Relaxed point defects in PbHf2GeO8 (I-42m)

Each is one defect in a periodic cell, named by the atoms that it adds and removes. Nearby atoms may have rearranged, and its site needn't be the most stable one. Unless it was free, the lattice is the bulk crystal's, which may come from another functional.

One O vacancy (Ge5Hf10O39Pb5, charge +2), loosely relaxed in r2SCAN:
59
Lattice="-7.5411 -2.5137 5.3517 -7.5411 -2.5137 -5.3517 2.5137 -7.5411 5.3517" pbc="T T T"
O -8.549 -3.525 -3.605
Hf -4.988 -2.607 -2.782
Hf -7.558 -5.049 -2.688
O -11.075 -4.042 -1.764
O -6.076 -3.961 -1.789
O -6.481 -6.453 -1.054
O -8.67 -3.622 -0.954
O -3.556 -3.601 -1.035
Pb -10.123 -5.136 -0.091
Pb -5.009 -4.996 -0.064
Ge -7.525 -7.496 -0.032
Ge -2.535 -2.555 0.022
Ge -7.9 -2.831 0.43
O -6.405 -8.515 0.943
O -13.559 -6.406 0.934
O -6.282 -3.351 0.859
O -3.563 -6.495 1.012
O -8.562 -6.399 0.958
O -1.441 -3.612 0.972
O -3.579 -1.476 1.01
O -10.96 -6.04 1.725
O -6.067 -5.922 1.696
O -3.988 -4.041 1.723
O -8.868 -3.776 1.701
O -8.955 -8.999 1.786
O -0.972 -6.095 1.819
O -4.025 -9.051 1.932
Hf -5.098 -7.473 2.552
Hf -5.018 -2.533 2.624
Hf -7.509 -10.072 2.719
Hf -10.053 -7.569 2.697
Hf -2.559 -5.105 2.669
Hf -7.547 -5.08 2.753
O -1.505 -3.595 3.548
O -6.561 -3.504 3.526
O -11.546 -8.57 3.592
O -6.445 -8.566 3.577
O -3.576 -6.664 3.636
O -8.553 -6.568 3.591
O -1.709 -8.613 3.685
O -6.152 -6.046 4.312
O -3.969 -4.057 4.284
O -9.083 -3.978 4.331
O -11.116 -11.14 4.423
O -8.944 -9.042 4.408
O -1.05 -6.133 4.404
Pb -7.536 -7.551 5.35
Ge -5.046 -5.058 5.32
Ge -10.03 -10.088 5.396
Pb -2.477 -7.486 5.465
O -5.846 -8.733 6.196
O -3.955 -6.06 6.344
O -8.961 -11.163 6.398
O -6.508 -6.464 7.058
O -3.453 -8.463 7.17
Hf -5.064 -7.531 8.006
Hf -7.688 -10.101 8.208
O -6.075 -9.056 8.879
Pb -5.029 -10.043 10.689

One Hf vacancy (Ge5Hf9O40Pb5, charge -4), loosely relaxed in r2SCAN:
59
Lattice="-7.5411 -2.5137 5.3517 -7.5411 -2.5137 -5.3517 2.5137 -7.5411 5.3517" pbc="T T T"
Pb -7.476 -2.502 -5.294
O -8.513 -3.521 -3.477
Hf -7.563 -5.121 -2.677
Hf -5.133 -2.504 -2.635
O -10.96 -3.96 -1.852
O -6.023 -4.102 -1.803
O -6.569 -6.554 -1.1
O -3.573 -3.604 -0.945
O -8.369 -3.918 -0.847
Pb -10.053 -5.029 -0.003
Ge -2.514 -2.517 -0.001
Ge -7.517 -7.521 0.08
Pb -5.09 -5.045 0.059
O -8.942 -6.717 0.841
O -1.425 -3.576 0.94
O -3.603 -1.46 0.941
O -6.633 -8.799 0.977
O -13.712 -6.595 1.003
O -3.414 -6.287 0.974
O -6.396 -3.467 1.002
O -3.628 -8.966 1.39
O -6.419 -6.122 1.393
O -9.125 -9.06 1.797
O -0.925 -6.026 1.799
O -11.122 -5.937 1.849
O -8.983 -4.127 1.848
O -4.053 -4.024 1.877
Hf -7.527 -9.951 2.629
Hf -2.526 -5.137 2.625
Hf -10.144 -7.523 2.673
Hf -7.432 -5.045 2.717
Hf -5.005 -2.424 2.674
O -1.509 -8.516 3.47
O -8.545 -6.571 3.473
O -1.608 -3.588 3.498
O -6.545 -3.444 3.548
O -11.648 -8.533 3.623
O -6.451 -8.939 3.956
O -3.606 -6.145 3.955
O -11.028 -11.048 4.251
O -9.105 -8.915 4.343
O -0.952 -6.176 4.344
O -3.774 -9.152 4.367
O -6.284 -5.935 4.369
O -9 -3.942 4.407
O -4.201 -3.626 4.506
Ge -5.053 -10.033 5.268
Pb -7.526 -7.608 5.291
Pb -2.531 -7.484 5.29
Ge -5.001 -5.056 5.265
Ge -10.078 -10.086 5.432
O -8.65 -10.886 6.192
O -6.017 -9.085 6.448
O -4.037 -6.004 6.446
O -3.503 -8.464 7.075
O -6.55 -6.622 7.076
Hf -7.448 -10.082 8.021
Hf -5.027 -7.545 8.025
O -5.949 -9.068 8.976

One Hf vacancy (Ge5Hf9O40Pb5, charge -3, atomic moments summing to 0.9 μB), loosely relaxed in r2SCAN:
59
Lattice="-7.5411 -2.5137 5.3517 -7.5411 -2.5137 -5.3517 2.5137 -7.5411 5.3517" pbc="T T T"
O -8.533 -3.559 -3.531
Hf -7.567 -5.104 -2.67
Hf -5.053 -2.519 -2.506
O -6.016 -4.122 -1.798
O -10.991 -3.904 -1.808
O -6.574 -6.538 -1.077
O -8.415 -3.808 -0.893
O -3.586 -3.586 -0.938
Ge -7.544 -7.545 0.043
Pb -10.068 -4.993 0.002
Ge -7.52 -2.513 -0.023
Ge -2.506 -2.518 0.016
Pb -5.06 -5.088 0.078
O -6.643 -8.814 0.92
O -8.881 -6.665 0.868
O -1.412 -3.585 0.938
O -3.404 -6.368 1.015
O -6.406 -3.513 1.031
O -3.618 -1.495 0.967
O -3.735 -9.355 1.496
O -6.324 -6.119 1.459
O -9.098 -9.063 1.789
O -11.128 -5.955 1.827
O -9.003 -4.092 1.808
O -4.03 -4.041 1.872
Hf -7.475 -9.942 2.622
Hf -2.492 -5.13 2.628
Hf -10.107 -7.52 2.665
Hf -7.439 -5.036 2.677
Hf -4.98 -2.449 2.697
O -1.516 -8.462 3.518
O -8.572 -6.511 3.482
O -1.62 -3.554 3.508
O -6.577 -3.421 3.532
O -11.62 -8.531 3.634
O -6.487 -8.786 3.855
O -3.637 -6.118 3.962
O -11.08 -11.044 4.342
O -9.098 -8.847 4.306
O -1.018 -6.123 4.307
O -3.754 -9.144 4.436
O -6.294 -5.899 4.365
O -9.043 -3.921 4.39
O -4.213 -3.598 4.506
Ge -4.871 -5.142 5.151
Ge -10.021 -10.008 5.335
Pb -7.5 -7.563 5.27
Pb -2.51 -7.502 5.34
Pb -7.541 -2.535 5.351
O -8.733 -10.88 6.226
O -6.213 -4.273 6.246
O -6.016 -9.051 6.406
O -4.006 -6.048 6.445
O -8.442 -8.506 7.123
O -3.497 -8.49 7.135
O -6.54 -6.607 7.094
Hf -7.474 -10.061 8.001
Hf -5.015 -7.541 8.041
O -5.988 -9.049 8.947

One Pb vacancy (Ge5Hf10O40Pb4, charge -4), loosely relaxed in r2SCAN:
59
Lattice="-7.5411 -2.5137 5.3517 -7.5411 -2.5137 -5.3517 2.5137 -7.5411 5.3517" pbc="T T T"
O -8.664 -3.672 -3.606
Hf -5.087 -2.51 -2.761
Hf -7.494 -4.967 -2.733
O -11.025 -4.029 -1.817
O -6.076 -3.939 -1.691
O -8.579 -3.592 -1.002
O -3.541 -3.608 -0.953
O -6.456 -6.455 -0.916
Ge -7.495 -7.595 0.015
Pb -10.015 -5.049 -0.035
Pb -5.007 -4.992 0.026
Ge -7.541 -2.516 -0.004
Ge -2.463 -2.47 -0.025
O -8.633 -6.518 0.945
O -3.558 -6.426 0.938
O -1.469 -3.633 0.937
O -3.604 -1.434 0.908
O -6.46 -3.551 0.992
O -6.577 -8.551 1.165
O -13.53 -6.535 1.165
O -3.9 -8.896 1.744
O -8.96 -3.981 1.681
O -9.117 -9.114 1.813
O -1.018 -6.08 1.816
O -10.988 -5.97 1.813
O -6.027 -5.998 1.809
O -4.008 -3.977 1.814
Hf -7.48 -10.064 2.59
Hf -5.074 -7.605 2.621
Hf -10.053 -7.544 2.673
Hf -2.514 -5.028 2.675
Hf -5.088 -2.469 2.72
Hf -7.533 -4.97 2.756
O -11.625 -8.478 3.531
O -1.544 -8.543 3.535
O -8.484 -6.606 3.533
O -3.567 -6.525 3.529
O -1.459 -3.532 3.529
O -6.38 -3.64 3.597
O -6.495 -8.632 3.662
O -11.061 -11.02 4.177
O -9.048 -4.064 4.178
O -3.995 -8.977 4.349
O -9.032 -8.962 4.4
O -6.111 -6.117 4.437
O -1.124 -6.071 4.408
O -3.904 -3.988 4.408
Ge -10.106 -10.105 5.329
Pb -2.553 -7.525 5.317
Pb -7.562 -7.579 5.38
Ge -5.072 -4.978 5.368
O -8.962 -11.139 6.26
O -6.108 -9.023 6.346
O -3.933 -6.056 6.297
O -3.605 -8.59 7.034
O -6.539 -6.573 7.161
Hf -7.48 -10.106 8.073
Hf -5.033 -7.603 8.107
O -6.189 -8.932 8.95

One Ge vacancy (Ge4Hf10O40Pb5, charge -4), loosely relaxed in r2SCAN:
59
Lattice="-7.5411 -2.5137 5.3517 -7.5411 -2.5137 -5.3517 2.5137 -7.5411 5.3517" pbc="T T T"
O -8.522 -3.531 -3.631
Hf -7.596 -4.951 -2.571
Hf -5.052 -2.451 -2.641
O -11.259 -3.97 -1.839
O -6.027 -3.999 -1.769
O -8.82 -3.716 -1.17
O -3.536 -3.61 -0.981
O -6.469 -6.549 -0.929
Ge -7.563 -7.591 0.037
Pb -10.044 -4.97 -0.026
Pb -5.084 -5.018 0.023
Ge -2.463 -2.537 -0.04
O -3.502 -1.441 0.926
O -6.55 -8.725 0.986
O -8.638 -6.521 0.979
O -3.631 -6.477 0.969
O -13.555 -6.358 0.987
O -1.393 -3.579 0.969
O -6.339 -3.795 1.167
O -4.039 -9.037 1.718
O -1.142 -6.102 1.747
O -3.881 -3.953 1.745
O -9.068 -9.079 1.79
O -6.083 -6.232 1.837
O -11.036 -6.003 1.791
O -9.023 -4.029 1.765
Hf -7.475 -5.001 2.64
Hf -5.104 -2.57 2.566
Hf -7.512 -10.121 2.709
Hf -10.053 -7.542 2.675
Hf -2.513 -5.028 2.674
Hf -4.971 -7.622 2.779
O -1.309 -8.598 3.512
O -6.54 -8.572 3.584
O -11.593 -8.526 3.557
O -8.516 -6.556 3.558
O -3.588 -6.398 3.603
O -1.439 -3.659 3.603
O -6.522 -3.497 3.63
O -3.746 -8.854 4.181
O -11.238 -11.043 4.362
O -9.033 -8.957 4.37
O -1.066 -6.147 4.38
O -6.102 -6.017 4.423
O -8.87 -4.039 4.363
O -3.962 -3.91 4.379
Ge -10.103 -10.033 5.311
Pb -2.521 -7.602 5.325
Pb -7.483 -7.55 5.375
Ge -5.004 -4.979 5.39
Pb -7.541 -2.515 5.351
O -9.061 -11.128 6.276
O -3.93 -6.052 6.329
O -6.229 -8.776 6.518
O -3.542 -8.542 7.117
O -6.482 -6.337 7.187
Hf -7.461 -10.001 7.92
Hf -5.091 -7.569 7.989
O -6.044 -9.071 8.981

One Ge vacancy (Ge4Hf10O40Pb5, charge -3, atomic moments summing to 0.8 μB), loosely relaxed in r2SCAN:
59
Lattice="-7.5411 -2.5137 5.3517 -7.5411 -2.5137 -5.3517 2.5137 -7.5411 5.3517" pbc="T T T"
O -8.529 -3.53 -3.627
Hf -7.583 -4.963 -2.595
Hf -5.052 -2.47 -2.65
O -11.226 -3.977 -1.822
O -6.036 -3.998 -1.767
O -8.808 -3.709 -1.155
O -3.541 -3.607 -0.982
O -6.472 -6.537 -0.944
Ge -7.559 -7.581 0.03
Pb -10.051 -4.987 -0.009
Pb -5.073 -5.019 0.014
Ge -2.472 -2.534 -0.034
Pb 0 -0.001 -0.001
O -3.514 -1.444 0.94
O -6.542 -8.707 0.984
O -8.636 -6.516 0.979
O -3.618 -6.475 0.975
O -13.567 -6.382 0.99
O -1.403 -3.581 0.972
O -6.335 -3.787 1.161
O -4.034 -9.039 1.723
O -1.113 -6.091 1.748
O -9.067 -9.076 1.791
O -6.081 -6.208 1.816
O -11.04 -6.004 1.791
O -9.025 -4.019 1.765
O -3.897 -3.964 1.751
Hf -7.483 -4.999 2.64
Hf -5.094 -2.567 2.586
Hf -7.516 -10.105 2.701
Hf -10.054 -7.54 2.675
Hf -2.51 -5.029 2.677
Hf -4.984 -7.608 2.753
O -1.346 -8.594 3.532
O -6.533 -8.572 3.582
O -11.593 -8.525 3.561
O -8.517 -6.551 3.555
O -3.578 -6.426 3.599
O -1.449 -3.631 3.6
O -6.524 -3.503 3.63
O -3.756 -8.855 4.195
O -11.217 -11.054 4.362
O -9.031 -8.959 4.368
O -1.067 -6.133 4.375
O -6.098 -6.03 4.408
O -8.893 -4.028 4.359
O -3.96 -3.925 4.376
Ge -10.094 -10.036 5.318
Pb -2.515 -7.581 5.346
Pb -7.501 -7.544 5.351
Ge -5.008 -4.989 5.383
O -9.05 -11.125 6.291
O -3.934 -6.056 6.332
O -6.224 -8.787 6.502
O -3.54 -8.549 7.117
O -6.486 -6.375 7.167
Hf -7.476 -10.014 7.946
Hf -5.07 -7.566 8
O -6.042 -9.064 8.974

One interstitial O atom (Ge5Hf10O41Pb5, charge -2), loosely relaxed in r2SCAN:
61
Lattice="-7.5411 -2.5137 5.3517 -7.5411 -2.5137 -5.3517 2.5137 -7.5411 5.3517" pbc="T T T"
O -8.474 -3.518 -3.701
Hf -5.101 -2.621 -2.728
Hf -7.765 -5.098 -2.65
O -6.142 -4.11 -1.842
O -3.594 -3.594 -1.002
O -8.641 -3.547 -1.034
O -6.21 -6.676 -0.928
Ge -7.582 -7.572 -0.134
Ge -2.521 -2.513 -0.057
Pb -5.006 -5.103 -0.049
Pb -10.055 -5.025 -0.01
O -13.541 -6.361 0.881
O -6.598 -3.721 0.869
O -6.499 -8.599 0.982
O -8.593 -6.528 0.981
O -3.579 -6.509 0.981
O -1.478 -3.572 0.981
O -3.56 -1.455 0.987
O -11.059 -6.061 1.739
O -9.062 -3.992 1.737
O -4.112 -4.025 1.668
O -9.038 -9.055 1.832
O -4.033 -9.051 1.785
O -6.033 -6.041 1.784
O -1.028 -6.019 1.831
Hf -7.49 -10.145 2.598
Hf -5.025 -7.539 2.648
Hf -7.475 -4.927 2.62
Hf -2.563 -4.917 2.612
Hf -9.948 -7.504 2.702
Hf -4.805 -2.428 2.729
O -2.519 -2.523 3.016
O -6.582 -8.571 3.538
O -11.546 -8.499 3.455
O -3.481 -6.5 3.54
O -6.432 -3.445 3.507
O -1.555 -8.699 3.571
O -8.514 -6.38 3.571
O -8.981 -10.934 3.818
O -1.049 -4.125 3.816
O -3.986 -9.014 4.347
O -6.077 -6.071 4.348
O -3.935 -3.988 4.334
O -8.998 -3.941 4.347
O -11.344 -10.971 4.401
O -9.212 -8.546 4.525
O -0.871 -6.516 4.512
Ge -10.017 -10.024 5.218
Ge -5.051 -10.061 5.338
Ge -5.014 -5.025 5.34
Pb -2.538 -7.582 5.354
Pb -7.526 -7.496 5.351
O -9.007 -11.066 6.335
O -6.064 -8.921 6.277
O -4.004 -6.169 6.278
O -3.501 -8.631 7.112
O -6.558 -6.461 7.118
Hf -5.03 -7.542 8.014
Hf -7.662 -10.089 8.053
O -6.054 -9.105 8.801
Pb -5.054 -9.983 10.645

One interstitial O atom (Ge5Hf10O41Pb5, charge -1, atomic moments summing to 0.9 μB), loosely relaxed in r2SCAN:
61
Lattice="-7.5411 -2.5137 5.3517 -7.5411 -2.5137 -5.3517 2.5137 -7.5411 5.3517" pbc="T T T"
O -8.492 -3.483 -3.675
Hf -7.671 -5.05 -2.694
Hf -5.086 -2.585 -2.704
O -6.109 -4.08 -1.809
O -6.289 -6.627 -0.957
O -8.627 -3.558 -1.002
O -3.589 -3.593 -0.998
Ge -7.566 -7.566 -0.092
Pb -5.025 -5.088 -0.044
Pb -10.062 -5.025 0.024
Ge -2.519 -2.513 -0.049
O -8.607 -6.505 0.948
O -13.585 -6.41 0.932
O -6.542 -3.655 0.93
O -6.493 -8.592 0.98
O -3.57 -6.491 0.981
O -1.475 -3.562 0.989
O -3.56 -1.471 0.998
O -4.089 -4.056 1.678
O -9.037 -9.037 1.783
O -4.016 -9.038 1.772
O -11.067 -6.053 1.753
O -6.044 -6.045 1.773
O -1.027 -6.043 1.783
O -9.052 -4.002 1.753
Hf -7.498 -10.075 2.604
Hf -5.03 -7.54 2.648
Hf -7.492 -4.959 2.646
Hf -2.563 -5 2.604
Hf -9.99 -7.523 2.694
Hf -4.904 -2.487 2.665
O -2.501 -2.532 3.109
O -11.559 -8.505 3.49
O -6.469 -3.463 3.541
O -1.534 -8.654 3.567
O -6.558 -8.557 3.55
O -3.503 -6.521 3.55
O -8.531 -6.43 3.565
O -8.939 -11.072 3.696
O -1.103 -4.022 3.692
O -11.303 -10.979 4.392
O -3.976 -9.016 4.351
O -9.129 -8.697 4.447
O -6.089 -6.067 4.351
O -3.954 -3.982 4.352
O -8.992 -3.946 4.352
O -0.932 -6.389 4.45
Pb -12.581 -12.509 5.308
Ge -10.037 -10.029 5.261
Pb -2.531 -7.578 5.349
Pb -7.532 -7.506 5.347
Ge -5.041 -10.055 5.355
Ge -5.024 -5.03 5.355
O -8.997 -11.089 6.304
O -6.082 -8.941 6.298
O -3.984 -6.146 6.296
O -3.525 -8.61 7.098
O -6.536 -6.475 7.098
Hf -7.617 -10.072 8.047
Hf -5.03 -7.54 8.015
O -6.043 -9.091 8.84

One interstitial O atom (Ge5Hf10O41Pb5, charge -3, atomic moments summing to 0.9 μB), loosely relaxed in r2SCAN:
61
Lattice="-7.5411 -2.5137 5.3517 -7.5411 -2.5137 -5.3517 2.5137 -7.5411 5.3517" pbc="T T T"
O -8.471 -3.531 -3.734
Hf -5.091 -2.617 -2.734
Hf -7.787 -5.097 -2.638
O -6.135 -4.11 -1.861
O -8.605 -3.493 -1.117
O -3.588 -3.605 -0.988
O -6.224 -6.667 -0.927
Ge -7.579 -7.573 -0.114
Pb -5.012 -5.103 -0.061
Ge -2.52 -2.512 -0.053
Pb -10.056 -5.026 0.004
O -13.527 -6.348 0.848
O -6.612 -3.731 0.837
O -6.477 -8.599 0.982
O -3.598 -6.505 0.978
O -1.468 -3.582 0.972
O -3.568 -1.444 0.978
O -8.539 -6.58 1.06
O -4.116 -4.011 1.63
O -9.045 -9.077 1.849
O -4.046 -9.064 1.791
O -11.097 -6.124 1.781
O -6.016 -6.027 1.792
O -9.025 -3.931 1.782
O -1.022 -5.996 1.851
Hf -7.478 -10.165 2.597
Hf -5.024 -7.538 2.643
Hf -7.485 -4.93 2.614
Hf -2.576 -4.891 2.612
Hf -9.932 -7.504 2.717
Hf -4.785 -2.43 2.735
O -2.519 -2.529 2.926
O -6.598 -8.554 3.522
O -11.538 -8.516 3.457
O -3.463 -6.517 3.524
O -6.441 -3.442 3.487
O -1.538 -8.724 3.606
O -8.531 -6.354 3.608
O -8.97 -10.937 3.832
O -1.061 -4.126 3.835
O -3.984 -9.001 4.344
O -6.081 -6.085 4.345
O -3.973 -4.041 4.253
O -11.335 -10.973 4.405
O -9.002 -3.93 4.36
O -9.216 -8.547 4.541
O -0.857 -6.522 4.534
Ge -10.019 -10.023 5.237
Ge -5.056 -10.057 5.318
Ge -5.011 -5.03 5.321
Pb -2.538 -7.582 5.357
Pb -7.526 -7.499 5.356
O -6.051 -8.904 6.262
O -4.02 -6.189 6.263
O -9.059 -11.013 6.411
O -3.501 -8.64 7.121
O -6.559 -6.449 7.127
Hf -5.03 -7.541 8.01
Hf -7.676 -10.088 8.067
O -6.061 -9.086 8.804
Pb -5.049 -9.983 10.634

One interstitial Hf atom (Ge5Hf11O40Pb5, charge +4), loosely relaxed in r2SCAN:
61
Lattice="-7.5411 -2.5137 5.3517 -7.5411 -2.5137 -5.3517 2.5137 -7.5411 5.3517" pbc="T T T"
O -8.622 -3.507 -3.604
Hf -7.568 -5.007 -2.771
Hf -5.01 -2.489 -2.602
O -6.071 -4.043 -1.792
O -9.017 -5.933 -1.699
O -11.192 -3.965 -1.605
O -6.48 -6.55 -1.012
O -8.64 -3.512 -0.978
O -3.606 -3.499 -0.834
Ge -7.52 -7.597 0.035
Pb -5.392 -5.046 0.008
Ge -7.537 -2.516 0.008
Ge -2.555 -2.23 -0.033
Pb -10 -4.951 0.054
Hf -2.51 -5.034 0.065
O -3.585 -6.64 0.837
O -1.43 -3.428 0.844
O -6.392 -8.589 0.986
O -13.711 -6.503 0.985
O -8.604 -6.513 1.001
O -6.471 -3.534 1.038
O -3.624 -1.471 1.14
O -8.976 -9.079 1.706
O -3.941 -9.071 1.748
O -11.125 -6.008 1.707
O -1.18 -5.843 1.716
O -3.838 -4.217 1.717
O -6.094 -6.037 1.794
O -9.034 -4.013 1.82
Hf -10.05 -7.544 2.364
Hf -4.987 -7.567 2.578
Hf -4.994 -2.592 2.648
Hf -7.55 -10.082 2.751
Hf -7.607 -5.063 2.793
Hf -2.507 -5.028 3.086
O -6.489 -8.526 3.557
O -3.543 -6.634 3.649
O -6.488 -3.573 3.564
O -1.378 -8.601 3.739
O -11.383 -8.419 3.687
O -8.718 -6.668 3.69
O -11.186 -11.197 4.313
O -6.082 -6.02 4.339
O -8.924 -3.891 4.316
O -3.926 -9.056 4.372
O -1.087 -6.072 4.379
O -3.934 -3.983 4.377
O -8.95 -9.073 4.513
Ge -9.998 -10.351 5.303
Pb -7.538 -2.517 5.345
Pb -2.559 -7.622 5.403
Pb -7.164 -7.527 5.36
Ge -5.037 -4.976 5.384
O -3.955 -6.062 6.349
O -6.088 -9.039 6.392
O -8.937 -11.107 6.488
O -6.462 -6.536 7.147
O -3.524 -8.559 7.171
Hf -7.569 -9.984 7.999
Hf -4.953 -7.514 8.147
O -6.077 -9 8.917

One interstitial Hf atom (Ge5Hf11O40Pb5, charge +3, atomic moments summing to 0.9 μB), loosely relaxed in r2SCAN:
61
Lattice="-7.5411 -2.5137 5.3517 -7.5411 -2.5137 -5.3517 2.5137 -7.5411 5.3517" pbc="T T T"
O -8.627 -3.513 -3.605
Hf -7.562 -5.006 -2.763
Hf -5.009 -2.49 -2.604
O -6.089 -4.016 -1.802
O -9.007 -5.941 -1.696
O -11.185 -3.973 -1.622
O -6.493 -6.55 -1.022
O -8.638 -3.516 -0.973
O -3.586 -3.482 -0.849
Ge -7.517 -7.594 0.032
Pb -5.38 -5.047 0.012
Ge -7.537 -2.515 0.012
Ge -2.547 -2.227 -0.028
Pb -10.005 -4.958 0.051
Hf -2.513 -5.033 0.057
O -3.565 -6.646 0.852
O -1.448 -3.424 0.858
O -6.389 -8.59 0.981
O -13.714 -6.501 0.98
O -8.607 -6.508 0.988
O -6.484 -3.527 1.053
O -3.63 -1.459 1.126
O -8.959 -9.068 1.705
O -3.936 -9.066 1.747
O -11.141 -6.02 1.706
O -6.122 -6.066 1.807
O -1.199 -5.881 1.752
O -3.817 -4.179 1.753
O -9.04 -4.014 1.821
Hf -10.05 -7.544 2.359
Hf -4.994 -7.569 2.588
Hf -4.993 -2.598 2.649
Hf -7.551 -10.081 2.749
Hf -7.61 -5.068 2.79
Hf -2.507 -5.029 3.084
O -6.472 -8.553 3.548
O -6.484 -3.581 3.569
O -1.387 -8.591 3.723
O -11.353 -8.452 3.655
O -8.747 -6.636 3.658
O -3.554 -6.626 3.653
O -11.184 -11.206 4.317
O -6.071 -6.022 4.331
O -8.925 -3.882 4.319
O -3.928 -9.052 4.377
O -1.087 -6.078 4.392
O -3.935 -3.978 4.391
O -8.968 -9.088 4.5
Ge -10.004 -10.353 5.308
Pb -7.538 -2.518 5.347
Pb -2.555 -7.615 5.4
Pb -7.179 -7.525 5.364
Ge -5.042 -4.98 5.382
O -3.951 -6.065 6.337
O -6.076 -9.045 6.406
O -8.931 -11.117 6.474
O -3.517 -8.558 7.173
O -6.435 -6.508 7.158
Hf -7.569 -9.978 8.001
Hf -4.95 -7.509 8.141
O -6.08 -8.992 8.922

One interstitial Pb atom (Ge5Hf10O40Pb6, charge +4), loosely relaxed in r2SCAN:
61
Lattice="-7.5411 -2.5137 5.3517 -7.5411 -2.5137 -5.3517 2.5137 -7.5411 5.3517" pbc="T T T"
O -8.596 -3.464 -3.62
Hf -7.604 -5.002 -2.811
Hf -5.06 -2.477 -2.64
O -6.117 -4.022 -1.835
O -9.055 -5.855 -1.706
O -11.247 -3.856 -1.575
O -6.586 -6.552 -1.077
O -8.684 -3.455 -0.983
O -3.582 -3.55 -0.87
Ge -2.612 -2.165 -0.164
Pb -5.422 -5.077 -0.109
Ge -7.551 -7.568 0.062
Pb -10.01 -4.918 0.083
Pb -2.526 -5.009 0.317
O -3.64 -6.745 0.778
O -1.402 -3.277 0.782
O -6.436 -8.597 0.977
O -8.652 -6.49 0.997
O -13.689 -6.445 0.976
O -6.479 -3.556 0.997
O -3.605 -1.454 1.12
O -3.987 -9.063 1.736
O -6.101 -6.041 1.693
O -9.015 -9.053 1.768
O -11.103 -5.985 1.772
O -9.024 -3.95 1.777
O -1.156 -5.812 1.874
O -3.888 -4.201 1.879
Hf -10.06 -7.52 2.507
Hf -4.975 -7.521 2.54
Hf -7.517 -10.045 2.71
Hf -7.564 -4.999 2.711
Hf -5.009 -2.546 2.65
Hf -2.519 -5.003 3.237
O -6.465 -8.5 3.517
O -6.47 -3.548 3.547
O -11.556 -8.462 3.605
O -3.523 -6.666 3.643
O -8.568 -6.572 3.604
O -1.336 -8.663 3.775
O -11.208 -11.212 4.255
O -5.993 -5.974 4.274
O -8.914 -3.831 4.26
O -3.898 -9.068 4.371
O -9.006 -8.97 4.478
O -1.12 -6.084 4.45
O -3.918 -3.925 4.454
Ge -9.963 -10.366 5.178
Pb -7.168 -7.442 5.243
Ge -5.036 -10.031 5.352
Pb -2.57 -7.607 5.432
Ge -5.029 -4.956 5.414
O -6.11 -8.967 6.346
O -3.93 -6.037 6.348
O -8.977 -11.074 6.47
O -6.48 -6.483 7.047
O -3.56 -8.572 7.127
Hf -7.577 -9.974 8.003
Hf -5.019 -7.522 8.064
O -6.11 -8.979 8.898
Pb -5.034 -10.033 10.673

One interstitial Pb atom (Ge5Hf10O40Pb6, charge +2), loosely relaxed in r2SCAN:
61
Lattice="-7.5411 -2.5137 5.3517 -7.5411 -2.5137 -5.3517 2.5137 -7.5411 5.3517" pbc="T T T"
O -8.715 -3.664 -3.715
Hf -7.507 -5.055 -2.782
Hf -4.984 -2.486 -2.622
O -6.182 -3.925 -1.855
O -9.039 -5.902 -1.75
O -11.209 -3.897 -1.622
O -6.595 -6.573 -1.126
O -8.683 -3.493 -0.991
O -3.48 -3.199 -0.925
Ge -7.509 -7.614 0.009
Pb -15.02 -5.014 -0.033
Pb -10.007 -4.99 0.031
Pb -5.535 -5.029 0.018
Pb -2.867 -5.007 -0.012
Ge -2.372 -2.175 0.143
O -1.391 -3.55 0.832
O -3.477 -6.803 0.939
O -13.725 -6.54 0.942
O -8.631 -6.527 0.919
O -6.395 -8.64 0.953
O -6.629 -3.485 1.117
O -3.639 -1.431 1.119
O -8.928 -9.076 1.69
O -11.152 -6.06 1.716
O -3.993 -9.122 1.758
O -6.218 -6.162 1.831
O -1.046 -5.906 1.803
O -9.074 -4.053 1.821
O -3.82 -4.053 1.898
Hf -9.99 -7.543 2.33
Hf -5.002 -7.572 2.613
Hf -7.526 -10.096 2.704
Hf -5.009 -2.552 2.655
Hf -7.59 -5.041 2.777
Hf -2.454 -5.033 3.017
O -6.499 -8.572 3.546
O -11.34 -8.524 3.47
O -1.511 -8.46 3.609
O -8.637 -6.626 3.58
O -3.592 -6.551 3.628
O -6.423 -3.616 3.615
O -11.144 -11.195 4.284
O -6.086 -6.087 4.348
O -8.924 -3.827 4.32
O -3.974 -9.001 4.366
O -1.088 -6.091 4.391
O -3.896 -3.959 4.428
O -8.952 -9.012 4.516
Ge -9.92 -10.363 5.256
Ge -5.067 -10.023 5.337
Pb -7.313 -7.544 5.333
Ge -5.032 -5.008 5.341
Pb -2.555 -7.601 5.354
O -3.907 -6.075 6.275
O -8.913 -11.185 6.431
O -6.128 -9.01 6.364
O -3.525 -8.558 7.112
O -6.412 -6.51 7.063
Hf -7.538 -9.992 8.007
Hf -4.956 -7.516 8.062
O -6.025 -9.007 8.905
